Relaxed crystal structures

Sc2SnTe5 (I4/mmm), relaxed in r2SCAN+rVV10:
{"group": "I4/mmm", "cell": {"a": 4.272, "c": 25.558}, "sites": [["Sc", "4e", 0, 0, 0.3782], ["Sn", "2a", 0, 0, 0], ["Te", "2b", 0, 0, 0.5], ["Te", "4e", 0, 0, 0.1204], ["Te", "4e", 0, 0, 0.2632]]}

Sc2SnTe5 (C2/m), relaxed in r2SCAN+rVV10:
{"group": "C2/m", "cell": {"a": 13.736, "b": 4.077, "c": 10.158, "beta": 117.6}, "sites": [["Sn", "2a", 0, 0, 0], ["Sc", "4i", 0.6035, 0, 0.403], ["Te", "2c", 0, 0, 0.5], ["Te", "4i", 0.5945, 0, 0.8873], ["Te", "4i", 0.2038, 0, 0.3035]]}

Sc2SnTe5 (C2/m), relaxed in r2SCAN+rVV10:
{"group": "C2/m", "cell": {"a": 7.137, "b": 12.371, "c": 33.358, "beta": 89.9}, "sites": [["Sc", "2a", 0, 0, 0], ["Sc", "4g", 0, 0.3349, 0], ["Te", "4i", 0.3332, 0, 0.051], ["Te", "8j", 0.3331, 0.3335, 0.0505], ["Sc", "4i", 0.6669, 0, 0.1017], ["Te", "4i", 0.0007, 0, 0.1498], ["Te", "8j", 0.0004, 0.3332, 0.1499], ["Sc", "4i", 0.3351, 0, 0.202], ["Sc", "8j", 0.3328, 0.3344, 0.2021], ["Te", "4i", 0.666, 0, 0.2516], ["Te", "8j", 0.667, 0.333, 0.2506], ["Te", "4i", 0.0014, 0, 0.3392], ["Te", "8j", 0.001, 0.3332, 0.3434], ["Sn", "4i", 0.3203, 0, 0.3929], ["Sn", "8j", 0.3413, 0.3403, 0.3929], ["Te", "4i", 0.6679, 0, 0.4501], ["Te", "8j", 0.667, 0.3339, 0.4501], ["Sc", "2c", 0, 0, 0.5]]}

Sc2SnTe5 (Cm), relaxed in r2SCAN+rVV10:
{"group": "Cm", "cell": {"a": 7.308, "b": 12.63, "c": 47.951, "beta": 89.37}, "sites": [["Te", "2a", 0, 0, 0], ["Te", "4b", 0.0005, 0.3328, -0.0004], ["Sn", "2a", 0.326, 0, 0.0394], ["Sn", "4b", 0.3222, 0.3347, 0.0403], ["Te", "2a", 0.6393, 0, 0.0774], ["Te", "4b", 0.6409, 0.3339, 0.0789], ["Sn", "2a", -0.0274, 0, 0.1215], ["Sn", "4b", -0.0345, 0.3305, 0.1227], ["Te", "2a", 0.2843, 0, 0.1597], ["Te", "4b", 0.2965, 0.3312, 0.1602], ["Sc", "4b", 0.625, 0.3313, 0.2002], ["Te", "2a", -0.0354, 0, 0.2302], ["Te", "4b", -0.042, 0.3381, 0.2283], ["Sc", "2a", 0.2956, 0, 0.2631], ["Te", "2a", 0.6242, 0, 0.2977], ["Te", "4b", 0.6288, 0.3351, 0.2988], ["Sc", "2a", -0.0425, 0, 0.3328], ["Sc", "4b", -0.0415, 0.3354, 0.3327], ["Te", "2a", 0.2929, 0, 0.368], ["Te", "4b", 0.2868, 0.335, 0.3674], ["Sc", "2a", 0.6211, 0, 0.4012], ["Te", "2a", -0.0508, 0, 0.4363], ["Te", "4b", -0.0448, 0.3353, 0.4372], ["Sc", "2a", 0.2833, 0, 0.4711], ["Sc", "4b", 0.2847, 0.3353, 0.4711], ["Te", "2a", 0.6189, 0, 0.5064], ["Te", "4b", 0.6131, 0.335, 0.5058], ["Sc", "2a", -0.0529, 0, 0.5396], ["Te", "2a", 0.2752, 0, 0.5747], ["Te", "4b", 0.2813, 0.3353, 0.5756], ["Sc", "2a", 0.6092, 0, 0.6095], ["Sc", "4b", 0.6107, 0.3353, 0.6095], ["Te", "2a", -0.0553, 0, 0.6448], ["Te", "4b", -0.0607, 0.3352, 0.6443], ["Sc", "2a", 0.2724, 0, 0.678], ["Te", "2a", 0.5996, 0, 0.7137], ["Te", "4b", 0.6059, 0.3351, 0.7137], ["Sc", "2a", -0.0642, 0, 0.7478], ["Sc", "4b", -0.0653, 0.3337, 0.7478], ["Te", "2a", 0.2647, 0, 0.7832], ["Te", "4b", 0.2652, 0.3333, 0.7826], ["Sn", "2a", 0.6068, 0, 0.8311], ["Sn", "4b", 0.6077, 0.3336, 0.8312], ["Te", "2a", -0.0662, 0, 0.8671], ["Te", "4b", -0.0657, 0.3336, 0.8671], ["Te", "2a", 0.3413, 0, 0.9181], ["Te", "4b", 0.3404, 0.3338, 0.9186], ["Te", "2a", 0.7063, 0, 0.9572], ["Te", "4b", 0.7083, 0.3335, 0.9566]]}

Sc2SnTe5 (Cm), relaxed in r2SCAN+rVV10:
{"group": "Cm", "cell": {"a": 7.263, "b": 12.425, "c": 49.294, "beta": 85.77}, "sites": [["Te", "2a", 0, 0, 0], ["Te", "4b", 0.0012, 0.3326, 0.0018], ["Sn", "2a", 0.3094, 0, 0.0352], ["Sn", "4b", 0.3157, 0.3342, 0.036], ["Te", "2a", 0.6095, 0, 0.0812], ["Te", "4b", 0.6408, 0.3238, 0.0818], ["Sn", "2a", 0.932, 0, 0.1153], ["Sc", "4b", 0.9456, 0.3347, 0.1178], ["Te", "2a", 0.2709, 0, 0.1516], ["Te", "4b", 0.256, 0.3306, 0.1518], ["Sc", "2a", 0.5795, 0, 0.1857], ["Te", "2a", 0.8968, 0, 0.2187], ["Te", "4b", 0.8988, 0.3338, 0.2196], ["Sc", "2a", 0.2134, 0, 0.2534], ["Sc", "4b", 0.214, 0.3356, 0.2534], ["Te", "2a", 0.5319, 0, 0.288], ["Te", "4b", 0.5281, 0.3342, 0.2873], ["Sc", "2a", 0.847, 0, 0.3214], ["Te", "2a", 0.1618, 0, 0.3548], ["Te", "4b", 0.1656, 0.3342, 0.3555], ["Sc", "2a", 0.4799, 0, 0.3894], ["Sc", "4b", 0.4799, 0.3353, 0.3894], ["Te", "2a", 0.7979, 0, 0.4239], ["Te", "4b", 0.7942, 0.3342, 0.4232], ["Sc", "2a", 0.1128, 0, 0.4575], ["Te", "2a", 0.4277, 0, 0.4908], ["Te", "4b", 0.4315, 0.3341, 0.4914], ["Sc", "2a", 0.7459, 0, 0.5253], ["Sc", "4b", 0.7456, 0.3353, 0.5254], ["Te", "2a", 0.0634, 0, 0.5598], ["Te", "4b", 0.0603, 0.3343, 0.5592], ["Sc", "2a", 0.378, 0, 0.5935], ["Te", "2a", 0.6904, 0, 0.6273], ["Te", "4b", 0.6948, 0.3338, 0.6268], ["Sc", "2a", 1.0127, 0, 0.661], ["Sc", "4b", 1.0067, 0.3327, 0.6611], ["Te", "2a", 0.322, 0, 0.6955], ["Te", "4b", 0.3246, 0.3329, 0.6949], ["Sn", "4b", 0.6346, 0.3333, 0.74], ["Te", "2a", 0.9368, 0, 0.774], ["Te", "4b", 0.9521, 0.338, 0.7746], ["Sn", "2a", 0.2561, 0, 0.8162], ["Sn", "4b", 0.2685, 0.3301, 0.816], ["Te", "2a", 0.577, 0, 0.8507], ["Te", "4b", 0.5775, 0.3323, 0.8512], ["Te", "2a", 0.0534, 0, 0.907], ["Te", "4b", 0.0547, 0.3346, 0.9059], ["Te", "2a", 0.5348, 0, 0.9453], ["Te", "4b", 0.5348, 0.3329, 0.946]]}

Sc2SnTe5 (C2/m), relaxed in r2SCAN+rVV10:
{"group": "C2/m", "cell": {"a": 7.291, "b": 12.44, "c": 33.094, "beta": 88.14}, "sites": [["Sn", "4g", 0, 0.3337, 0], ["Te", "4i", 0.3218, 0, 0.0597], ["Te", "8j", 0.325, 0.3349, 0.059], ["Sc", "4i", 0.6475, 0, 0.1114], ["Sc", "8j", 0.6491, 0.3302, 0.1114], ["Te", "4i", 0.9745, 0, 0.1609], ["Te", "8j", 0.9725, 0.3344, 0.1617], ["Sn", "8j", 0.2983, 0.3333, 0.226], ["Te", "4i", 0.6188, 0, 0.2813], ["Te", "8j", 0.6218, 0.3349, 0.2812], ["Sc", "4i", 0.9408, 0, 0.3364], ["Sc", "8j", 0.9485, 0.3311, 0.3363], ["Te", "4i", 0.2703, 0, 0.382], ["Te", "8j", 0.27, 0.3331, 0.3834], ["Te", "4i", 0.7561, 0, 0.4714], ["Te", "8j", 0.7561, 0.3334, 0.4713]]}

Sc2SnTe4 (C2/m), no spin, relaxed in r2SCAN+rVV10:
{"group": "C2/m", "cell": {"a": 7.248, "b": 12.564, "c": 28.802, "beta": 89.89}, "sites": [["Sn", "4g", 0, 0.3343, 0], ["Te", "4i", 0.3319, 0, 0.0686], ["Te", "8j", 0.3347, 0.3343, 0.068], ["Sc", "4i", 0.6651, 0, 0.1285], ["Sc", "8j", 0.6672, 0.3303, 0.1285], ["Te", "4i", 0.0007, 0, 0.1839], ["Te", "8j", -0.0011, 0.3341, 0.185], ["Sn", "8j", 0.3348, 0.334, 0.2643], ["Te", "4i", 0.6651, 0, 0.3249], ["Te", "8j", 0.6684, 0.3343, 0.3247], ["Sc", "4i", -0.0054, 0, 0.3904], ["Sc", "8j", 0.0032, 0.3302, 0.3904], ["Te", "4i", 0.3336, 0, 0.4405], ["Te", "8j", 0.3332, 0.3335, 0.443]]}

Sc2Te3 (Immm), no spin, relaxed in r2SCAN+rVV10:
{"group": "Immm", "cell": {"a": 4.085, "b": 12.594, "c": 5.829}, "sites": [["Sc", "4g", 0, 0.3361, 0], ["Te", "2c", 0.5, 0.5, 0], ["Te", "4h", 0, 0.3276, 0.5]]}

Sc2SnTe5 (C2/m), relaxed in r2SCAN+rVV10:
{"group": "C2/m", "cell": {"a": 7.103, "b": 21.044, "c": 7.138, "beta": 108.34}, "sites": [["Sc", "2a", 0, 0, 0], ["Sc", "4g", 0, 0.4067, 0], ["Sn", "4g", 0, 0.2151, 0], ["Sc", "2d", 0, 0.5, 0.5], ["Te", "4i", 0.7567, 0, 0.2575], ["Te", "8j", 0.7529, 0.4019, 0.251], ["Te", "8j", 0.7622, 0.1942, 0.2509]]}

Sc2SnTe5 (C2/m), relaxed in r2SCAN+rVV10:
{"group": "C2/m", "cell": {"a": 7.314, "b": 12.568, "c": 48.622, "beta": 93.56}, "sites": [["Te", "2a", 0, 0, 0], ["Te", "4g", 0, 0.3476, 0], ["Te", "4i", 0.6374, 0, 0.043], ["Te", "8j", 0.6786, 0.3374, 0.0371], ["Sc", "4i", 0.321, 0, 0.0763], ["Te", "4i", 0.0005, 0, 0.1071], ["Te", "8j", 0.005, 0.3332, 0.1077], ["Sc", "4i", 0.6833, 0, 0.1425], ["Sc", "8j", 0.6856, 0.3351, 0.1422], ["Te", "4i", 0.3615, 0, 0.1765], ["Te", "8j", 0.3683, 0.3346, 0.1758], ["Sc", "4i", 0.0453, 0, 0.2117], ["Te", "4i", 0.728, 0, 0.2441], ["Te", "8j", 0.7229, 0.3346, 0.2446], ["Sc", "4i", 0.4052, 0, 0.2791], ["Sc", "8j", 0.4066, 0.3353, 0.2791], ["Te", "4i", 0.0856, 0, 0.3135], ["Te", "8j", 0.0877, 0.3341, 0.3126], ["Sc", "4i", 0.7671, 0, 0.3474], ["Te", "4i", 0.4531, 0, 0.3811], ["Te", "8j", 0.4434, 0.3348, 0.3811], ["Sn", "4i", 0.1197, 0, 0.4178], ["Sn", "8j", 0.1348, 0.3383, 0.4186], ["Te", "4i", 0.8162, 0, 0.4599], ["Te", "8j", 0.8154, 0.3338, 0.461], ["Sn", "2d", 0, 0.5, 0.5], ["Sn", "4h", 0, 0.1712, 0.5]]}

SnTe2 (P-3m1), no spin, relaxed in r2SCAN+rVV10:
{"group": "P-3m1", "cell": {"a": 4.137, "c": 6.532}, "sites": [["Sn", "1a", 0, 0, 0], ["Te", "2d", "1/3", "2/3", 0.2672]]}

Sc2SnTe5 (Cm), no spin, relaxed in r2SCAN+rVV10:
{"group": "Cm", "cell": {"a": 7.168, "b": 12.415, "c": 44.333, "beta": 89.92}, "sites": [["Te", "2a", 0, 0, 0], ["Sn", "4b", 0.0001, 0.3335, 0], ["Te", "2a", 0.3387, 0, 0.0402], ["Te", "4b", 0.33, 0.3294, 0.0402], ["Te", "2a", 0.6683, 0, 0.1101], ["Te", "4b", 0.6644, 0.3345, 0.1128], ["Sn", "2a", -0.0134, 0, 0.1505], ["Sn", "4b", 0.0049, 0.3395, 0.15], ["Te", "2a", 0.3385, 0, 0.1921], ["Te", "4b", 0.3283, 0.3364, 0.1922], ["Sc", "2a", 0.6646, 0, 0.2328], ["Te", "2a", 0.001, 0, 0.2674], ["Te", "4b", -0.0029, 0.3323, 0.2681], ["Sc", "2a", 0.3325, 0, 0.3063], ["Sc", "4b", 0.3308, 0.3356, 0.3063], ["Te", "2a", 0.6658, 0, 0.3447], ["Te", "4b", 0.6638, 0.334, 0.3438], ["Sc", "2a", -0.0008, 0, 0.3825], ["Te", "2a", 0.3323, 0, 0.4191], ["Te", "4b", 0.3339, 0.3338, 0.4197], ["Sc", "2a", 0.6669, 0, 0.4578], ["Sc", "4b", 0.6662, 0.3354, 0.4578], ["Te", "2a", 0.0009, 0, 0.4962], ["Te", "4b", -0.0011, 0.3341, 0.4954], ["Sc", "2a", 0.3339, 0, 0.534], ["Te", "2a", 0.6669, 0, 0.5706], ["Te", "4b", 0.6686, 0.3338, 0.5712], ["Sc", "2a", 0.0016, 0, 0.6093], ["Sc", "4b", 0.0009, 0.3354, 0.6093], ["Te", "2a", 0.3355, 0, 0.6477], ["Te", "4b", 0.3337, 0.3341, 0.647], ["Sc", "2a", 0.6682, 0, 0.6856], ["Te", "2a", 0.0009, 0, 0.7225], ["Te", "4b", 0.0023, 0.3336, 0.7225], ["Sc", "2a", 0.3364, 0, 0.7605], ["Sc", "4b", 0.334, 0.3342, 0.7605], ["Te", "2a", 0.6676, 0, 0.7989], ["Te", "4b", 0.668, 0.3333, 0.7983], ["Sn", "2a", 0.0006, 0, 0.8529], ["Sn", "4b", 0.0009, 0.3335, 0.8531], ["Te", "2a", 0.3336, 0, 0.8906], ["Te", "4b", 0.3338, 0.3335, 0.8906], ["Te", "2a", 0.6616, 0, 0.9597], ["Te", "4b", 0.6696, 0.3308, 0.9598]]}

Sc2SnTe5 (Cm), no spin, relaxed in r2SCAN+rVV10:
{"group": "Cm", "cell": {"a": 7.192, "b": 12.453, "c": 54.88, "beta": 89.9}, "sites": [["Sn", "2a", 0, 0, 0], ["Te", "4b", 0.0001, 0.3333, 0], ["Te", "2a", 0.3266, 0, 0.0332], ["Te", "4b", 0.336, 0.3364, 0.0332], ["Te", "2a", 0.6682, 0, 0.089], ["Te", "4b", 0.668, 0.3334, 0.089], ["Sn", "2a", -0.0007, 0, 0.1198], ["Sn", "4b", 0.0017, 0.3324, 0.1197], ["Te", "2a", 0.3344, 0, 0.1581], ["Te", "4b", 0.3337, 0.3331, 0.1578], ["Sn", "2a", 0.6594, 0, 0.1929], ["Sn", "4b", 0.6705, 0.3371, 0.1928], ["Te", "2a", 0.0038, 0, 0.2263], ["Te", "4b", -0.0026, 0.3351, 0.2262], ["Sc", "2a", 0.333, 0, 0.2578], ["Te", "2a", 0.6675, 0, 0.2866], ["Te", "4b", 0.6663, 0.3331, 0.2871], ["Sc", "2a", 0.0004, 0, 0.3178], ["Sc", "4b", -0.0007, 0.3355, 0.3178], ["Te", "2a", 0.3343, 0, 0.3487], ["Te", "4b", 0.3318, 0.3342, 0.3481], ["Sc", "2a", 0.6671, 0, 0.379], ["Te", "2a", -0.0005, 0, 0.4087], ["Te", "4b", 0.0019, 0.3341, 0.4092], ["Sc", "2a", 0.3344, 0, 0.4398], ["Sc", "4b", 0.3339, 0.3354, 0.4398], ["Te", "2a", 0.6688, 0, 0.4708], ["Te", "4b", 0.6662, 0.3342, 0.4702], ["Sc", "2a", 0.0012, 0, 0.5012], ["Te", "2a", 0.3337, 0, 0.5309], ["Te", "4b", 0.3361, 0.3341, 0.5314], ["Sc", "2a", 0.6686, 0, 0.562], ["Sc", "4b", 0.6681, 0.3354, 0.562], ["Te", "2a", 0.003, 0, 0.593], ["Te", "4b", 0.0004, 0.3342, 0.5924], ["Sc", "2a", 0.3354, 0, 0.6233], ["Te", "2a", 0.6678, 0, 0.6531], ["Te", "4b", 0.6703, 0.3341, 0.6535], ["Sc", "2a", 0.0027, 0, 0.6842], ["Sc", "4b", 0.0023, 0.3353, 0.6842], ["Te", "2a", 0.337, 0, 0.7151], ["Te", "4b", 0.3347, 0.3343, 0.7145], ["Sc", "2a", 0.6691, 0, 0.7454], ["Te", "2a", 0.0011, 0, 0.7755], ["Te", "4b", 0.0033, 0.3339, 0.7755], ["Sc", "2a", 0.337, 0, 0.806], ["Sc", "4b", 0.3347, 0.3341, 0.806], ["Te", "2a", 0.6683, 0, 0.837], ["Te", "4b", 0.6684, 0.3333, 0.8365], ["Sn", "2a", 0.0009, 0, 0.8805], ["Sn", "4b", 0.0012, 0.3335, 0.8805], ["Te", "2a", 0.3337, 0, 0.9108], ["Te", "4b", 0.3341, 0.3335, 0.9108], ["Te", "2a", 0.6735, 0, 0.9669], ["Te", "4b", 0.664, 0.3363, 0.9669]]}

Sc2SnTe5 (Cm), relaxed in r2SCAN+rVV10:
{"group": "Cm", "cell": {"a": 7.192, "b": 12.452, "c": 54.89, "beta": 89.89}, "sites": [["Sn", "2a", 0, 0, 0], ["Te", "4b", 0.0001, 0.3333, -0.0001], ["Te", "2a", 0.3269, 0, 0.0331], ["Te", "4b", 0.3357, 0.3362, 0.0331], ["Te", "2a", 0.6684, 0, 0.0891], ["Te", "4b", 0.6681, 0.3334, 0.089], ["Sn", "2a", -0.0006, 0, 0.1199], ["Sn", "4b", 0.0019, 0.3324, 0.1197], ["Te", "2a", 0.3345, 0, 0.1581], ["Te", "4b", 0.3337, 0.3331, 0.1579], ["Sn", "2a", 0.6595, 0, 0.1929], ["Sn", "4b", 0.6705, 0.3372, 0.1929], ["Te", "2a", 0.0038, 0, 0.2263], ["Te", "4b", -0.0025, 0.335, 0.2262], ["Sc", "2a", 0.3332, 0, 0.2578], ["Te", "2a", 0.6678, 0, 0.2867], ["Te", "4b", 0.6666, 0.3331, 0.2872], ["Sc", "2a", 0.0007, 0, 0.3178], ["Sc", "4b", -0.0004, 0.3355, 0.3178], ["Te", "2a", 0.3346, 0, 0.3487], ["Te", "4b", 0.3321, 0.3342, 0.3481], ["Sc", "2a", 0.6674, 0, 0.379], ["Te", "2a", -0.0001, 0, 0.4087], ["Te", "4b", 0.0022, 0.3341, 0.4093], ["Sc", "2a", 0.3347, 0, 0.4399], ["Sc", "4b", 0.3342, 0.3354, 0.4399], ["Te", "2a", 0.6691, 0, 0.4708], ["Te", "4b", 0.6665, 0.3342, 0.4702], ["Sc", "2a", 0.0015, 0, 0.5012], ["Te", "2a", 0.334, 0, 0.5309], ["Te", "4b", 0.3364, 0.3341, 0.5314], ["Sc", "2a", 0.6689, 0, 0.562], ["Sc", "4b", 0.6684, 0.3354, 0.562], ["Te", "2a", 0.0033, 0, 0.593], ["Te", "4b", 0.0007, 0.3342, 0.5924], ["Sc", "2a", 0.3357, 0, 0.6233], ["Te", "2a", 0.6681, 0, 0.653], ["Te", "4b", 0.6706, 0.3341, 0.6535], ["Sc", "2a", 0.0029, 0, 0.6841], ["Sc", "4b", 0.0025, 0.3353, 0.6842], ["Te", "2a", 0.3372, 0, 0.7151], ["Te", "4b", 0.3349, 0.3343, 0.7145], ["Sc", "2a", 0.6693, 0, 0.7454], ["Te", "2a", 0.0013, 0, 0.7755], ["Te", "4b", 0.0035, 0.3339, 0.7755], ["Sc", "2a", 0.3371, 0, 0.806], ["Sc", "4b", 0.3349, 0.3341, 0.806], ["Te", "2a", 0.6683, 0, 0.837], ["Te", "4b", 0.6686, 0.3333, 0.8365], ["Sn", "2a", 0.0009, 0, 0.8805], ["Sn", "4b", 0.0013, 0.3335, 0.8805], ["Te", "2a", 0.3338, 0, 0.9108], ["Te", "4b", 0.3342, 0.3335, 0.9108], ["Te", "2a", 0.6738, 0, 0.9668], ["Te", "4b", 0.6639, 0.3365, 0.9669]]}

Sc2SnTe5 (P-1), relaxed in r2SCAN+rVV10:
{"group": "P-1", "cell": {"a": 7.88, "b": 8.302, "c": 15.952, "alpha": 90.15, "beta": 101.39, "gamma": 105.08}, "sites": [["Sc", "2i", 0.0061, 0.2628, 0.4896], ["Sc", "2i", 0.2894, 0.0613, 0.7082], ["Sc", "2i", 0.2964, 0.5826, 0.7014], ["Sc", "2i", 0.3445, 0.8327, 0.3944], ["Sn", "2i", 0.358, 0.0871, 0.0933], ["Sn", "2i", 0.3621, 0.5942, 0.0922], ["Te", "2i", 0.0194, 0.7516, 0.6898], ["Te", "2i", 0.0307, 0.2587, 0.6804], ["Te", "2i", 0.0513, 0.7623, 0.0871], ["Te", "2i", 0.0535, 0.2655, 0.0865], ["Te", "2i", 0.2731, 0.0645, 0.5172], ["Te", "2i", 0.2822, 0.5742, 0.5168], ["Te", "2i", 0.3439, 0.0852, 0.8933], ["Te", "2i", 0.3494, 0.5878, 0.8892], ["Te", "2i", 0.4196, 0.1062, 0.2848], ["Te", "2i", 0.4322, 0.6097, 0.2843]]}
